Relaxed point defects in Bi2Ge2S5 (P-3m1)

Each is one defect in a periodic cell, named by the atoms that it adds and removes. Nearby atoms may have rearranged, and its site needn't be the most stable one. Unless it was free, the lattice is the bulk crystal's, which may come from another functional.

Zr in place of one Bi atom (Bi13Ge14S35Zr, charge -1), relaxed in HSE06:
63
Lattice="7.8503 6.7986 0 -1.9626 10.1978 0 0 0 15.6569" pbc="T T T"
S 0.016 6.694 0.02
S 6.003 10.317 0.108
S 3.855 13.384 0.064
Ge 1.879 5.901 1.501
Ge -0.12 9.312 1.451
Ge 5.902 12.302 1.513
Ge 5.896 5.853 1.62
Ge 3.679 9.173 1.588
Ge 2.2 12.638 1.613
Ge -0.154 2.47 1.656
S 5.875 15.123 2.697
S 4.334 4.518 2.992
S 1.961 7.908 2.98
S 3.871 11.215 3.028
S -0.169 4.413 3.142
S 6.094 7.806 3.148
S -0.132 11.091 3.184
Zr -1.908 9.985 4.666
Bi 2.082 3.336 4.964
Bi 3.861 6.711 4.982
Bi 1.921 10.167 4.999
Bi 4.34 13.641 5.049
Bi -0.39 6.806 5.113
Bi 5.915 10.09 5.077
S 0.121 1.996 6.151
S 6.068 5.724 6.254
S -0.175 9.104 6.334
S 2.134 5.47 6.437
S 3.863 8.911 6.447
S 1.875 12.323 6.426
S 5.932 12.186 6.748
S 5.855 7.952 9.228
S 5.885 14.677 9.227
S 0.021 4.431 9.285
S 3.896 4.445 9.26
S 1.975 7.956 9.275
S 0.086 11.298 9.254
S 3.881 11.314 9.304
Bi 5.889 16.972 10.632
Bi 2.003 3.379 10.715
Bi -0.053 6.793 10.746
Bi 3.91 6.814 10.665
Bi 1.965 10.197 10.748
Bi 5.9 10.21 10.737
Bi 3.912 13.577 10.776
S -0.137 8.991 12.532
S -0.102 2.147 12.637
S 1.985 5.62 12.605
S 5.984 5.746 12.605
S 4.003 8.891 12.622
S 2.073 12.468 12.605
S 5.938 12.502 12.555
Ge 5.9 7.907 13.89
Ge 5.965 14.959 13.989
Ge 3.653 4.566 14.178
Ge -0.042 4.665 14.219
Ge 2.049 7.922 14.175
Ge -0.123 11.519 14.181
Ge 3.812 11.463 14.211
S 1.919 3.399 15.543
S -1.746 10.287 15.53
S 3.587 6.71 15.619
S 2.126 10.171 15.613

Zr in place of one Bi atom (Bi13Ge14S35Zr, atomic moments summing to 0.5 μB), relaxed in HSE06:
63
Lattice="7.8503 6.7986 0 -1.9626 10.1978 0 0 0 15.6569" pbc="T T T"
S -0.007 6.673 0.026
S -1.825 10.113 0.003
S 6.063 10.359 0.04
S 1.897 10.133 0.111
S 3.897 13.457 0.055
Ge 6.018 12.373 1.424
Ge 0.011 2.483 1.493
Ge 1.989 5.814 1.477
Ge 0.009 9.246 1.46
Ge 2.176 12.542 1.509
Ge 3.693 9.219 1.556
Ge 6.018 5.721 1.737
S -0.054 4.396 3.049
S 4.043 4.486 3.045
S 2.11 7.902 3.001
S 3.821 11.219 3.042
S 6.058 7.764 3.176
S -0.17 11.135 3.184
S 5.817 14.92 3.183
Zr 5.882 16.952 4.762
Bi 1.987 3.344 4.854
Bi 3.979 6.784 4.944
Bi 3.94 13.614 4.939
Bi 0.009 6.78 4.96
Bi 5.908 10.147 4.957
Bi 1.929 10.172 4.957
S 0.041 2.059 6.21
S 1.954 5.615 6.339
S 6.058 5.668 6.284
S -0.189 9.06 6.267
S 3.898 9.011 6.411
S 1.958 12.441 6.364
S 5.978 12.394 6.375
S 3.842 4.445 9.249
S 5.896 7.938 9.23
S -0.031 4.481 9.28
S 1.897 7.907 9.312
S 0.037 11.294 9.281
S 3.874 11.313 9.308
S 5.85 14.653 9.279
Bi 1.96 3.384 10.703
Bi 3.919 6.81 10.679
Bi 5.894 10.191 10.725
Bi 3.881 13.581 10.746
Bi 5.874 16.981 10.689
Bi -0.044 6.805 10.765
Bi 1.951 10.203 10.785
S 2.064 5.683 12.617
S 3.96 8.893 12.639
S -0.087 9.005 12.612
S 5.769 12.426 12.649
S -0.103 2.134 12.667
S 5.913 5.722 12.679
S 1.959 12.421 12.653
Ge 5.924 7.886 13.958
Ge 3.808 4.668 14.148
Ge 2.121 7.851 14.096
Ge 3.923 11.563 14.101
Ge 6.003 14.913 14.1
Ge -0.05 4.615 14.224
Ge -0.075 11.483 14.179
S 1.885 3.39 15.612
S 3.738 6.678 15.64

Hf in place of one Bi atom (Bi13Ge14HfS35, charge +1), loosely relaxed in r2SCAN+rVV10:
63
Lattice="7.8503 6.7986 0 -1.9626 10.1978 0 0 0 15.6569" pbc="T T T"
S 1.934 3.379 0.007
S -0.014 6.819 0.02
S 3.955 6.786 0.013
S 7.82 6.802 0.006
S 2.022 10.133 0.062
S 5.902 10.288 0.056
S 3.843 13.558 0.069
Ge 0.049 2.258 1.545
Ge 1.977 5.671 1.546
Ge 5.931 5.705 1.545
Ge 3.775 9.138 1.458
Ge 5.926 12.283 1.468
Ge 2.112 12.579 1.464
Ge 0.014 9.028 1.555
S 0.017 4.522 3.018
S 3.929 4.524 3.037
S 1.956 7.917 3.012
S 3.931 11.31 3.052
S 6.1 7.8 3.189
S -0.196 11.216 3.201
S 5.909 14.95 3.203
Hf -1.951 10.194 4.768
Bi 1.975 3.374 4.945
Bi 5.906 10.162 4.948
Bi 3.95 13.605 4.944
Bi -0.009 6.799 4.968
Bi 3.957 6.794 4.97
Bi 1.949 10.203 4.958
S 0.016 2.062 6.274
S 6.063 5.747 6.281
S -0.161 9.142 6.284
S 1.983 5.671 6.432
S 3.914 9.067 6.431
S 5.899 12.429 6.431
S 1.983 12.48 6.424
S -0.033 4.509 9.216
S 3.922 4.553 9.205
S 5.869 7.946 9.216
S 1.908 7.959 9.211
S -0.026 11.331 9.218
S 3.894 11.34 9.245
S 5.853 14.728 9.217
Bi 1.959 3.412 10.678
Bi -0.018 6.799 10.68
Bi 3.902 6.823 10.683
Bi 7.834 6.807 10.672
Bi 1.946 10.207 10.706
Bi 5.88 10.203 10.712
Bi 3.904 13.615 10.703
S 1.953 5.663 12.632
S 3.888 9.071 12.641
S 5.869 12.476 12.649
S 0.023 2.272 12.653
S 5.845 5.707 12.658
S -0.037 9.035 12.667
S 1.932 12.469 12.655
Ge 0.024 4.553 14.112
Ge 3.903 4.558 14.115
Ge 5.877 7.815 14.125
Ge 1.993 7.936 14.108
Ge -0.052 11.434 14.091
Ge 3.947 11.355 14.099
Ge 6.016 14.769 14.11

Hf in place of one Bi atom (Bi13Ge14HfS35, charge -1), loosely relaxed in r2SCAN+rVV10:
63
Lattice="7.8503 6.7986 0 -1.9626 10.1978 0 0 0 15.6569" pbc="T T T"
S 5.98 10.329 0.082
S 3.842 13.413 0.06
Ge 1.931 5.918 1.485
Ge 3.645 9.091 1.532
Ge -0.149 9.347 1.479
Ge -0.134 2.468 1.634
Ge 5.84 12.237 1.597
Ge 2.183 12.656 1.626
Ge 5.944 5.841 1.654
S 5.906 15.153 2.815
S 4.287 4.524 3.028
S 1.982 7.896 2.996
S 3.937 11.28 3.049
S -0.173 4.403 3.149
S 6.094 7.833 3.151
S -0.148 11.179 3.192
Hf -1.919 10.123 4.686
Bi 2.095 3.376 5.022
Bi 3.872 6.718 5.018
Bi 1.901 10.172 5.018
Bi -0.434 6.726 5.073
Bi 5.876 10.079 5.113
Bi 4.305 13.566 5.088
S 0.097 2.009 6.213
S 6.133 5.756 6.235
S -0.216 9.086 6.277
S 2.147 5.523 6.522
S 3.836 8.939 6.511
S 1.815 12.292 6.529
S 5.929 12.149 6.821
S 3.932 4.445 9.203
S 0.052 4.455 9.208
S 1.952 7.975 9.219
S 5.883 7.952 9.161
S 0.069 11.281 9.212
S 5.879 14.664 9.184
S 3.86 11.305 9.257
Bi 3.926 6.8 10.634
Bi 5.889 16.96 10.628
Bi 2.001 3.366 10.669
Bi -0.027 6.772 10.721
Bi 1.956 10.176 10.734
Bi 5.9 10.199 10.684
Bi 3.922 13.587 10.743
S -0.077 2.16 12.609
S 2.011 5.624 12.585
S 5.934 5.735 12.571
S 4.04 8.923 12.551
S -0.127 8.976 12.554
S 2.036 12.509 12.631
S 5.952 12.488 12.571
Ge 5.884 7.909 13.852
Ge 6.011 14.863 14.024
Ge 3.72 4.468 14.128
Ge -0.06 4.675 14.198
Ge 2.003 7.859 14.168
Ge 3.827 11.437 14.246
Ge -0.128 11.5 14.185
S 1.948 3.378 15.554
S 0.062 6.764 15.603
S 2.109 10.171 15.61
S -1.791 10.269 15.568
S 3.648 6.787 15.651

Hf in place of one Bi atom (Bi13Ge14HfS35, charge +1), relaxed in HSE06:
63
Lattice="7.8503 6.7986 0 -1.9626 10.1978 0 0 0 15.6569" pbc="T T T"
S -0.156 6.859 0.059
S 2.042 10.013 0.068
S 5.78 10.352 0.063
S 3.96 13.51 0.073
Ge 3.928 9.255 1.414
Ge 5.928 12.473 1.398
Ge 6.054 5.77 1.526
Ge 0.187 8.919 1.526
Ge 2.183 12.557 1.539
Ge 0.165 2.401 1.572
Ge 2.029 5.596 1.684
S 3.816 4.422 3.041
S 0.114 4.475 2.975
S 1.888 7.791 3.022
S 3.793 11.321 3.048
S 6.071 7.757 3.184
S -0.205 11.275 3.222
S 5.877 14.929 3.21
Hf 7.824 6.778 4.719
Bi 5.898 10.139 4.922
Bi 1.909 10.211 4.913
Bi 3.961 13.596 4.946
Bi 1.95 3.344 4.97
Bi 0.002 6.829 4.973
Bi 3.977 6.774 4.959
S -0.071 2.029 6.243
S -0.205 9.127 6.248
S 6.048 5.715 6.256
S 3.927 9.049 6.347
S 1.975 5.713 6.397
S 1.968 12.408 6.392
S 5.845 12.376 6.375
S 3.941 4.531 9.22
S -0.086 4.545 9.266
S 5.85 7.932 9.261
S 1.87 7.954 9.268
S -0.092 11.287 9.267
S 3.881 11.343 9.297
S 5.847 14.735 9.286
Bi 1.963 3.422 10.671
Bi -0.013 6.848 10.734
Bi 3.907 6.845 10.672
Bi 7.837 6.826 10.701
Bi 5.891 10.251 10.729
Bi 3.89 13.608 10.703
Bi 1.923 10.219 10.782
S 0.096 2.328 12.627
S 1.948 5.576 12.638
S 3.807 9.018 12.609
S 5.843 12.393 12.637
S 1.844 12.488 12.612
S 5.728 5.698 12.674
S -0.005 9.043 12.653
Ge 0.135 4.499 14.031
Ge 0.03 11.575 14.012
Ge 3.931 4.733 14.068
Ge 2.095 8.08 14.073
Ge 4.117 11.458 14.141
Ge 5.872 7.712 14.203
Ge 6.048 14.812 14.207
S 4.034 6.793 15.622
S 5.758 16.871 15.636
S 1.838 3.346 15.655

Hf in place of one Bi atom (Bi13Ge14HfS35, atomic moments summing to 0.5 μB), relaxed in HSE06:
63
Lattice="7.8503 6.7986 0 -1.9626 10.1978 0 0 0 15.6569" pbc="T T T"
S -0.01 6.69 0.025
S -1.842 10.07 0.019
S 6.047 10.38 0.03
S 1.901 10.096 0.103
S 3.931 13.457 0.073
Ge 6.014 12.381 1.413
Ge 0.033 2.479 1.491
Ge 2.006 5.804 1.484
Ge 0.006 9.226 1.461
Ge 2.193 12.555 1.52
Ge 3.695 9.21 1.551
Ge 6.047 5.72 1.699
S -0.032 4.389 3.042
S 4.019 4.449 3.049
S 2.114 7.899 3.002
S 3.82 11.233 3.04
S 6.07 7.746 3.186
S -0.19 11.146 3.189
S 5.822 14.935 3.185
Hf 5.879 16.95 4.742
Bi 1.988 3.337 4.867
Bi 3.977 6.781 4.939
Bi 5.914 10.131 4.943
Bi 3.943 13.611 4.938
Bi 0.012 6.78 4.95
Bi 1.92 10.172 4.952
S 0.027 2.013 6.205
S 1.948 5.627 6.342
S 6.084 5.683 6.267
S -0.219 9.065 6.253
S 3.893 9.013 6.392
S 1.969 12.424 6.371
S 5.977 12.384 6.362
S 5.896 7.934 9.237
S -0.036 4.484 9.281
S 3.84 4.454 9.257
S 1.891 7.914 9.317
S 0.028 11.291 9.293
S 3.867 11.321 9.319
S 5.845 14.654 9.3
Bi 1.955 3.396 10.719
Bi 3.918 6.81 10.675
Bi 7.836 6.786 10.697
Bi 5.889 10.2 10.722
Bi -0.044 6.806 10.769
Bi 1.942 10.209 10.789
Bi 3.874 13.585 10.753
S 2.073 5.67 12.605
S 3.961 8.909 12.649
S -0.088 9.012 12.616
S 5.764 12.418 12.646
S -0.102 2.142 12.666
S 5.887 5.727 12.687
S 1.929 12.427 12.667
Ge 5.901 7.903 13.957
Ge 3.827 4.692 14.105
Ge 2.121 7.875 14.113
Ge 3.954 11.551 14.121
Ge 6.016 14.895 14.113
Ge -0.041 4.613 14.215
Ge -0.06 11.505 14.165
S 1.869 3.394 15.619
S 3.746 6.699 15.64

Hf in place of one Bi atom (Bi13Ge14HfS35, charge -1), relaxed in HSE06:
63
Lattice="7.8503 6.7986 0 -1.9626 10.1978 0 0 0 15.6569" pbc="T T T"
S 5.993 10.355 0.091
S 3.85 13.397 0.074
Ge 1.91 5.917 1.478
Ge 3.642 9.083 1.526
Ge -0.126 9.329 1.46
Ge -0.138 2.46 1.627
Ge 5.819 12.231 1.613
Ge 2.195 12.627 1.606
Ge 5.904 5.81 1.653
S 5.908 15.175 2.777
S 4.323 4.511 3.017
S 1.969 7.906 2.955
S 3.931 11.262 3.035
S -0.172 4.388 3.147
S 6.086 7.841 3.118
S -0.145 11.179 3.164
Hf -1.925 10.143 4.613
Bi 2.091 3.355 5.006
Bi -0.47 6.695 5.046
Bi 3.883 6.696 5.001
Bi 1.868 10.139 5.01
Bi 5.878 10.071 5.082
Bi 4.327 13.543 5.064
S 0.105 2.015 6.162
S 6.143 5.747 6.172
S -0.256 9.077 6.215
S 2.176 5.486 6.476
S 3.823 8.918 6.457
S 1.787 12.254 6.482
S 5.929 12.137 6.782
S 5.873 7.956 9.229
S 5.896 14.677 9.233
S 0.047 4.449 9.27
S 3.924 4.445 9.26
S 1.975 7.995 9.282
S 0.081 11.296 9.268
S 3.869 11.315 9.314
Bi 5.888 16.965 10.648
Bi 1.998 3.384 10.703
Bi -0.043 6.779 10.741
Bi 3.922 6.829 10.679
Bi 5.903 10.199 10.731
Bi 1.967 10.191 10.752
Bi 3.918 13.584 10.769
S -0.136 8.981 12.55
S -0.084 2.158 12.628
S 2.016 5.63 12.611
S 5.965 5.755 12.593
S 4.053 8.924 12.573
S 2.066 12.536 12.637
S 5.965 12.507 12.571
Ge 5.886 7.904 13.868
Ge 5.994 14.926 14.005
Ge 3.695 4.484 14.14
Ge -0.059 4.685 14.214
Ge 1.992 7.851 14.192
Ge 3.823 11.446 14.248
Ge -0.132 11.51 14.183
S 1.947 3.382 15.545
S -1.755 10.288 15.537
S 0.077 6.775 15.618
S 2.123 10.184 15.615
S 3.634 6.778 15.652

Rh in place of one Ge atom (Bi14Ge13RhS35, charge +1), loosely relaxed in r2SCAN+rVV10:
63
Lattice="7.8503 6.7986 0 -1.9626 10.1978 0 0 0 15.6569" pbc="T T T"
S 0.011 6.769 0.009
S 3.97 6.815 0.001
S 0.031 0.292 0.157
S 1.72 3.278 0.189
S 6.133 10.054 0.151
Rh 0.002 2.267 1.548
Ge 1.931 5.598 1.491
Ge 5.839 5.68 1.513
Ge 3.947 9.039 1.525
Ge -0.005 9.082 1.502
Ge 1.919 12.432 1.523
Ge 5.914 12.474 1.531
S 0.009 4.366 2.901
S 6.027 8.016 2.887
S -0.106 11.423 2.9
S 3.957 4.538 3.008
S 1.995 7.959 2.997
S 3.913 11.336 3.021
S 5.901 14.684 3.016
Bi 1.978 3.373 4.926
Bi 0.002 6.814 4.917
Bi 3.923 6.786 4.915
Bi 7.836 6.798 4.9
Bi 1.986 10.188 4.919
Bi 5.906 10.203 4.906
Bi 3.938 13.59 4.928
S 0.02 2.252 6.387
S 2.031 5.69 6.388
S 5.91 5.689 6.395
S 0 9.017 6.38
S 3.907 9.084 6.38
S 1.974 12.451 6.406
S 5.942 12.46 6.4
S 0.002 4.535 9.242
S 3.898 4.547 9.241
S 1.944 7.932 9.241
S 5.875 7.973 9.24
S 3.905 11.323 9.224
S 5.9 14.764 9.227
S -0.041 11.327 9.252
Bi 0.014 0.017 10.706
Bi 1.936 3.432 10.717
Bi 0.003 6.819 10.72
Bi 3.897 6.814 10.733
Bi 1.958 10.193 10.725
Bi 5.867 10.179 10.704
Bi 3.919 13.607 10.672
S -0.014 2.288 12.636
S 1.992 5.675 12.626
S -0.021 9.068 12.641
S 3.909 9.101 12.64
S 5.827 5.595 12.689
S 2.061 12.468 12.663
S 5.851 12.545 12.712
Ge 4.08 4.642 14.061
Ge 1.947 7.951 14.125
Ge 3.767 11.43 14.071
Ge 5.881 14.535 14.112
Ge 0.038 4.457 14.197
Ge 5.92 8.022 14.201
Ge -0.087 11.285 14.201
S 1.898 10.203 15.647
S 3.938 13.602 15.63

Rh in place of one Ge atom (Bi14Ge13RhS35, charge +3), loosely relaxed in r2SCAN+rVV10:
63
Lattice="7.8503 6.7986 0 -1.9626 10.1978 0 0 0 15.6569" pbc="T T T"
S 4.071 13.812 0.033
S 1.717 3.138 0.106
S 0.014 0.265 0.154
S 6.122 9.906 0.164
Ge 5.833 5.691 1.387
Rh 0.039 2.237 1.493
Ge 0.037 8.953 1.452
Ge 4.207 9.075 1.479
Ge 1.99 5.591 1.639
Ge 1.819 12.429 1.566
Ge 5.787 12.605 1.586
S 0.12 4.334 2.837
S 6.046 8.116 2.835
S -0.045 11.525 2.877
S 3.904 4.526 2.952
S 1.925 7.701 2.956
S 3.911 11.345 2.997
S 5.873 14.509 3.089
Bi 1.971 3.361 4.918
Bi 0.028 6.76 4.933
Bi 3.945 6.752 4.932
Bi 1.975 10.156 4.904
Bi 5.888 10.205 4.89
Bi 5.888 16.96 4.942
Bi 3.958 13.526 4.973
S -0.007 2.204 6.371
S 2.091 5.685 6.405
S 5.955 5.672 6.415
S -0.008 9.013 6.37
S 3.935 9.077 6.361
S 1.931 12.306 6.398
S 5.897 12.416 6.436
S 0.031 4.621 9.213
S 3.929 4.596 9.201
S 1.881 7.912 9.177
S 5.853 7.956 9.224
S -0.094 11.316 9.237
S 3.928 11.381 9.196
S 5.849 14.793 9.252
Bi 1.943 3.445 10.681
Bi -0.005 6.84 10.674
Bi 3.888 6.81 10.668
Bi 7.814 6.833 10.702
Bi 1.956 10.226 10.663
Bi 5.851 10.226 10.675
Bi 3.893 13.619 10.723
S 0.032 2.417 12.639
S 5.71 5.62 12.63
S 1.93 5.613 12.657
S 0.1 9.198 12.673
S 4.002 9.247 12.651
S 1.986 12.374 12.668
S 5.765 12.49 12.713
Ge 3.875 11.353 13.914
Ge 0.166 4.401 14.06
Ge 4.005 4.718 14.054
Ge 5.956 8.001 14.242
Ge 1.731 8.051 14.15
Ge 5.823 14.569 14.181
Ge -0.006 11.236 14.29
S 4.152 6.774 15.627
S -0.062 6.979 15.629
S 1.691 10.147 15.652

Rh in place of one Ge atom (Bi14Ge13RhS35, charge -1), loosely relaxed in r2SCAN+rVV10:
63
Lattice="7.8503 6.7986 0 -1.9626 10.1978 0 0 0 15.6569" pbc="T T T"
S 4.024 6.846 0.016
S 5.845 16.919 0.035
Rh 0.089 3.375 0.125
S 1.931 10.064 0.087
S 2.382 3.576 0.239
Ge 5.857 5.86 1.54
Ge 1.812 5.6 1.647
Ge 3.952 8.982 1.57
Ge 0.16 9.282 1.594
Ge 5.851 12.474 1.725
Ge 2.03 12.559 1.686
S 0.006 4.434 2.878
S 5.862 7.797 3.043
S 0.124 11.268 3.03
S 3.963 4.426 3.145
S 4.06 11.287 3.118
S 5.87 14.515 3.125
S 1.942 7.884 3.153
Bi 0.033 6.703 4.927
Bi -1.921 10.135 4.894
Bi 2 3.351 5.023
Bi 3.977 6.759 4.974
Bi 1.971 10.138 4.959
Bi 5.933 10.126 4.991
Bi 3.973 13.53 5.022
S 0.04 2.096 6.448
S 6.001 5.629 6.435
S 0.039 8.96 6.404
S 2.013 5.565 6.483
S 4.002 9 6.453
S 5.95 12.32 6.482
S 1.932 12.397 6.473
S 5.931 14.612 9.132
S -0.046 4.452 9.19
S 3.992 4.483 9.215
S 5.762 7.837 9.236
S 1.933 7.902 9.243
S 0.002 11.292 9.204
S 3.803 11.281 9.211
Bi -0.028 6.785 10.628
Bi 1.922 3.323 10.709
Bi 3.906 6.781 10.74
Bi 5.832 10.162 10.651
Bi 3.882 13.593 10.676
Bi 5.888 16.914 10.694
Bi 1.909 10.238 10.778
S -0.062 2.169 12.344
S 5.945 5.632 12.535
S 1.977 12.514 12.544
S -0.064 9.005 12.605
S 3.892 8.979 12.578
S 1.785 5.484 12.796
S 6.013 12.24 12.808
Ge 3.986 4.451 14.158
Ge 0.011 5.033 14.161
Ge 5.618 8.005 14.158
Ge 1.831 8.174 14.187
Ge 3.98 11.472 14.217
Ge 5.859 14.976 14.178
Ge 1.231 1.653 14.367
S 0.01 6.87 15.606
S 3.909 13.52 15.625
S 5.629 10.04 15.651

Rh in place of one Ge atom (Bi14Ge13RhS35, charge -3), loosely relaxed in r2SCAN+rVV10:
63
Lattice="7.8503 6.7986 0 -1.9626 10.1978 0 0 0 15.6569" pbc="T T T"
S -0.032 6.888 0.035
S 4.016 6.858 0.012
S 5.706 10.023 0.043
S 1.913 9.99 0.107
S 5.784 16.835 0.075
S 2.525 3.478 0.198
Rh 0.243 3.298 0.335
Ge 1.66 5.524 1.519
Ge 5.846 5.846 1.542
Ge 0.145 9.043 1.541
Ge 3.966 9.018 1.509
Ge 5.82 12.552 1.602
Ge 1.995 12.489 1.747
S 0.021 4.445 2.955
S 5.886 7.786 3.044
S 1.928 7.856 3.142
S 4.072 11.247 3.143
S 0.161 11.314 3.066
S 5.847 14.527 3.088
S 3.977 4.369 3.168
Bi 0.028 6.698 4.909
Bi 3.972 6.733 4.938
Bi -1.911 10.135 4.874
Bi 1.97 10.132 4.922
Bi 2.004 3.333 4.956
Bi 5.922 10.11 4.978
Bi 3.971 13.492 4.997
S 0.063 2.069 6.434
S 2.006 5.608 6.447
S 6.004 5.62 6.417
S 0.041 8.967 6.407
S 4.012 8.965 6.441
S 5.959 12.285 6.497
S 1.95 12.39 6.456
S -0.058 4.531 9.245
S 3.842 4.595 9.173
S 5.854 7.848 9.228
S -0.002 11.309 9.232
S 3.821 11.293 9.203
S 5.969 14.71 9.242
S 1.894 7.926 9.291
Bi 1.928 3.422 10.684
Bi 3.911 6.787 10.74
Bi 7.835 6.81 10.743
Bi 5.795 10.215 10.679
Bi 3.862 13.611 10.688
Bi -0.032 6.844 10.79
Bi 1.897 10.233 10.787
S -0.047 2.323 12.479
S 5.924 5.644 12.524
S 5.655 12.413 12.509
S 0.017 9.036 12.623
S 3.878 9.036 12.641
S 2.005 12.552 12.59
S 2.045 5.512 12.7
Ge -0.026 4.575 14.045
Ge 3.964 4.604 14.021
Ge 3.915 11.576 14.05
Ge 1.824 8.13 14.196
Ge 5.625 8.064 14.21
Ge 5.81 14.873 14.255
Ge 1.275 1.577 14.517
S 4.054 13.557 15.612

Rh in place of one Ge atom (Bi14Ge13RhS35, charge -2, atomic moments summing to 0.8 μB), loosely relaxed in r2SCAN+rVV10:
63
Lattice="7.8503 6.7986 0 -1.9626 10.1978 0 0 0 15.6569" pbc="T T T"
S 4.005 6.842 0.031
S 5.624 10.016 0.008
S 5.827 16.865 0.03
Rh 0.121 3.318 0.135
S 1.92 10.048 0.089
S 2.41 3.558 0.222
Ge 5.848 5.843 1.546
Ge 3.957 8.995 1.538
Ge 1.799 5.616 1.605
Ge 0.149 9.228 1.579
Ge 2.022 12.547 1.653
Ge 5.841 12.495 1.706
S 0.021 4.498 2.952
S 5.877 7.785 3.038
S 0.122 11.267 3.031
S 3.968 4.42 3.129
S 1.922 7.868 3.144
S 4.082 11.291 3.109
S 5.865 14.522 3.104
Bi 0.035 6.707 4.921
Bi -1.91 10.145 4.879
Bi 1.969 10.144 4.937
Bi 1.998 3.351 4.969
Bi 3.98 6.759 4.952
Bi 5.932 10.128 4.962
Bi 3.974 13.523 5.002
S 0.054 2.101 6.429
S 5.995 5.631 6.425
S 0.052 9.001 6.41
S 4.004 9 6.438
S 2.015 5.57 6.455
S 5.945 12.301 6.483
S 1.941 12.394 6.452
S -0.037 4.486 9.213
S 3.947 4.509 9.225
S 5.792 7.844 9.232
S 0.004 11.31 9.221
S 3.816 11.292 9.222
S 5.931 14.638 9.162
S 1.936 7.922 9.25
Bi 1.923 3.359 10.727
Bi -0.03 6.816 10.672
Bi 3.911 6.786 10.748
Bi 5.826 10.185 10.671
Bi 3.888 13.601 10.715
Bi 5.87 16.962 10.713
Bi 1.908 10.238 10.781
S -0.074 2.194 12.38
S 5.943 5.634 12.536
S -0.045 9.01 12.619
S 3.899 9.014 12.595
S 1.989 12.527 12.576
S 1.874 5.519 12.741
S 5.909 12.311 12.689
Ge 3.962 4.486 14.124
Ge 0.021 4.955 14.104
Ge 5.617 8.038 14.179
Ge 1.823 8.158 14.187
Ge 3.983 11.499 14.162
Ge 5.849 14.931 14.188
Ge 1.229 1.609 14.405
S 0.026 6.867 15.605
S 3.944 13.521 15.624

Rh in place of one Ge atom (Bi14Ge13RhS35, atomic moments summing to 0.9 μB), loosely relaxed in r2SCAN+rVV10:
63
Lattice="7.8503 6.7986 0 -1.9626 10.1978 0 0 0 15.6569" pbc="T T T"
S -0.213 6.672 0.035
S 4.155 6.916 0.004
S 5.895 10.199 0.026
S -0.028 0.371 0.208
S 1.663 3.168 0.213
Ge 5.884 12.495 1.411
Ge 5.794 5.896 1.508
Ge 3.922 9.108 1.51
Ge 1.901 12.271 1.538
Rh -0.022 2.276 1.617
Ge 1.929 5.527 1.649
Ge -0.113 8.981 1.633
S 0.14 4.366 2.912
S 6.028 8.044 2.915
S 3.913 4.664 3.019
S 1.935 7.865 3.004
S 0.041 11.244 3.017
S 6.027 14.762 3.038
S 3.837 11.233 3.102
Bi 2 3.376 4.919
Bi 0.002 6.792 4.949
Bi 3.932 6.784 4.949
Bi -1.956 10.18 4.931
Bi 1.977 10.151 4.922
Bi 3.923 13.555 4.912
Bi 5.878 10.184 4.969
S 0.071 2.271 6.409
S 5.904 5.625 6.392
S 2.052 5.654 6.418
S -0.032 8.979 6.429
S 4.006 9.072 6.447
S 2.049 12.437 6.408
S 5.883 12.469 6.429
S -0.057 4.523 9.203
S 3.921 4.514 9.19
S 1.967 7.999 9.186
S 5.952 7.966 9.21
S -0.05 11.337 9.228
S 3.957 11.337 9.203
S 5.888 14.817 9.23
Bi 0.022 0.03 10.718
Bi 1.947 3.419 10.707
Bi 3.917 6.802 10.654
Bi -0.006 6.852 10.678
Bi 1.974 10.212 10.704
Bi 5.888 10.205 10.665
Bi 3.905 13.609 10.717
S 0.072 2.353 12.631
S 5.768 5.624 12.627
S 2.019 5.738 12.595
S 0.107 9.017 12.561
S 3.808 8.981 12.588
S 1.972 12.598 12.61
S 5.946 12.56 12.617
Ge 1.96 7.98 13.846
Ge 4.023 4.613 13.942
Ge -0.072 4.426 14.196
Ge -0.159 11.445 14.249
Ge 3.826 11.388 14.228
Ge 5.884 14.458 14.167
Ge 5.874 7.97 14.277
S 4.019 13.499 15.585
S 2.063 10.372 15.655

Rh in place of one Ge atom (Bi14Ge13RhS35, charge +2, atomic moments summing to 0.7 μB), loosely relaxed in r2SCAN+rVV10:
63
Lattice="7.8503 6.7986 0 -1.9626 10.1978 0 0 0 15.6569" pbc="T T T"
S 4.064 13.815 0.011
S 1.715 3.133 0.136
S 0.001 0.271 0.175
S 6.113 9.901 0.177
Ge 5.845 5.684 1.403
Ge 0.05 8.959 1.442
Rh 0.02 2.242 1.533
Ge 4.192 9.052 1.49
Ge 1.974 5.608 1.635
Ge 1.787 12.448 1.556
Ge 5.804 12.59 1.598
S 0.083 4.357 2.86
S 6.036 8.122 2.881
S -0.053 11.535 2.899
S 3.872 4.519 2.974
S 1.93 7.732 2.979
S 3.932 11.349 3.024
S 5.88 14.51 3.085
Bi 1.966 3.368 4.926
Bi 0.023 6.77 4.935
Bi 3.935 6.763 4.926
Bi 1.97 10.166 4.892
Bi 5.88 10.205 4.904
Bi 5.881 16.966 4.942
Bi 3.957 13.534 4.964
S -0.008 2.191 6.384
S 2.086 5.707 6.41
S 5.943 5.684 6.411
S -0.001 9.017 6.369
S 3.908 9.074 6.358
S 1.932 12.328 6.393
S 5.9 12.442 6.448
S 0.031 4.568 9.188
S 3.925 4.592 9.206
S 1.906 7.914 9.192
S 5.849 7.95 9.226
S -0.093 11.308 9.233
S 3.924 11.365 9.182
S 5.877 14.805 9.239
Bi 1.934 3.433 10.675
Bi 0.005 6.831 10.674
Bi 3.895 6.805 10.686
Bi 7.834 6.825 10.706
Bi 1.957 10.215 10.674
Bi 5.857 10.217 10.66
Bi 3.905 13.617 10.694
S 0.015 2.434 12.613
S 1.924 5.604 12.63
S 5.725 5.594 12.624
S 0.101 9.105 12.591
S 3.963 9.24 12.636
S 2.041 12.399 12.646
S 5.798 12.493 12.715
Ge 3.873 11.351 13.913
Ge 0.156 4.417 14.033
Ge 4.037 4.691 14.062
Ge 1.747 8.063 14.122
Ge 5.838 14.571 14.177
Ge 5.96 7.99 14.258
Ge -0.018 11.28 14.273
S 4.146 6.781 15.638
S -0.059 6.978 15.635
S 1.709 10.137 15.641
